Relaxed structures: Fm-3m Co2FeAl(110) on Pm-3m PrCd(110)

1 cell of Co2FeAl(110) on 1 of PrCd(110), with [1-10] along [001]; the film is strained by −3.5% and −3.5% in the plane and +3.9% along its normal. The learned potential PET-MAD placed the film on the substrate, for up to three pairs of terminations. DFT then relaxed up to 6 Å on each side of the interface, with the rest of the substrate held and the rest of the film rigid, and the same atoms of each slab alone.

The interface (6 Al, 5 Cd, 12 Co, 6 Fe and 5 Pr atoms), relaxed in r2SCAN+rVV10:
34
Lattice="3.8496 0 0 0 5.4442 0 0 0 38.4" pbc="T T F"
Pr 0 5.443 7.212
Cd 1.928 2.724 7.469
Cd 1.931 0.003 9.882
Pr 3.846 2.72 10.161
Pr 0 0 12.856
Cd 1.925 2.722 12.856
Cd 1.923 5.443 15.487
Pr 3.848 2.719 15.609
Pr 3.843 5.415 18.316
Cd 1.923 2.692 18.431
Al 0.003 2.688 20.701
Co 1.928 1.274 20.789
Co 1.928 4.103 20.791
Fe 0.003 5.41 21.036
Fe 1.927 2.688 22.831
Co 0.002 1.361 22.885
Co 0.002 4.014 22.885
Al 1.927 5.41 22.889
Co 1.927 1.326 24.9
Al 0.002 2.688 24.929
Co 1.927 4.049 24.9
Fe 0.002 5.41 24.914
Co 0.002 1.326 26.941
Fe 1.927 2.687 26.941
Co 0.002 4.048 26.941
Al 1.927 5.409 26.941
Co 1.927 1.326 29.014
Al 0.002 2.687 29.014
Co 1.927 4.048 29.014
Fe 0.002 5.409 29.014
Co 0.002 1.326 31.087
Fe 1.927 2.687 31.087
Co 0.002 4.048 31.087
Al 1.927 5.409 31.087

The strained slab of Fm-3m Co2FeAl(110) alone (6 Al, 12 Co and 6 Fe atoms), relaxed in r2SCAN+rVV10:
24
Lattice="3.8496 0 0 0 5.4442 0 0 0 24" pbc="T T F"
Al 3.842 2.674 6.815
Co 1.918 1.308 6.947
Co 1.918 4.04 6.948
Fe 3.842 5.396 6.997
Co 3.842 1.326 8.951
Fe 1.918 2.674 8.953
Co 3.842 4.023 8.951
Al 1.918 5.396 8.99
Co 1.918 1.313 10.999
Al 3.843 2.674 11.009
Co 1.918 4.035 10.999
Fe 3.843 5.396 11.003
Co 3.843 1.313 13.036
Fe 1.918 2.675 13.036
Co 3.843 4.035 13.036
Al 1.918 5.397 13.036
Co 1.918 1.313 15.109
Al 3.843 2.675 15.109
Co 1.918 4.035 15.109
Fe 3.843 5.397 15.109
Co 3.843 1.313 17.182
Fe 1.918 2.675 17.182
Co 3.843 4.035 17.182
Al 1.918 5.397 17.182
